Relaxed point defects in Dy2Ru3Ge5 (P4/mnc)

Each is one defect in a periodic cell, named by the atoms that it adds and removes. Nearby atoms may have rearranged, and its site needn't be the most stable one. Unless it was free, the lattice is the bulk crystal's, which may come from another functional.

One interstitial H atom (Dy8Ge20HRu12), relaxed in r2SCAN with the lattice free:
41
Lattice="0 0 5.7519 10.9709 -0.016 0 -0.016 10.9595 0" pbc="T T T"
Dy 8.378 0.738 0.03
Ge 5.845 1.995 0.03
Dy 0.776 2.6 0.03
Ru 4.153 3.932 0.03
Ru 7.03 4.157 0.03
Ge 2.031 5.124 0.03
Ge 8.93 5.808 0.03
H 0.285 6.546 0.03
Ru 3.904 6.868 0.03
Ru 6.83 7.068 0.03
Dy 10.078 8.427 0.03
Ge 5.141 9.007 0.03
Dy 2.579 10.17 0.03
Ge 3.494 1.856 1.346
Ge 9.101 3.481 1.344
Ge 0.01 0.028 1.443
Ru 5.497 0.022 1.468
Ge 5.482 5.484 1.499
Ru -0.002 5.568 1.461
Ge 2.054 7.356 1.631
Ge 7.336 9.006 1.568
Ge 7.472 0.376 2.906
Ru 1.57 1.421 2.906
Ru 9.609 1.595 2.906
Dy 6.23 2.892 2.906
Ge 0.309 3.54 2.906
Dy 2.894 4.68 2.906
Dy 8.072 6.246 2.906
Ge 10.615 7.525 2.906
Dy 4.742 8.084 2.906
Ru 1.34 9.441 2.906
Ru 9.397 9.659 2.906
Ge 3.5 10.647 2.906
Ge 2.054 7.356 4.182
Ge 7.336 9.006 4.245
Ru 5.497 0.022 4.344
Ge 5.482 5.484 4.313
Ge 0.01 0.028 4.37
Ru -0.002 5.568 4.352
Ge 3.494 1.856 4.466
Ge 9.101 3.481 4.469
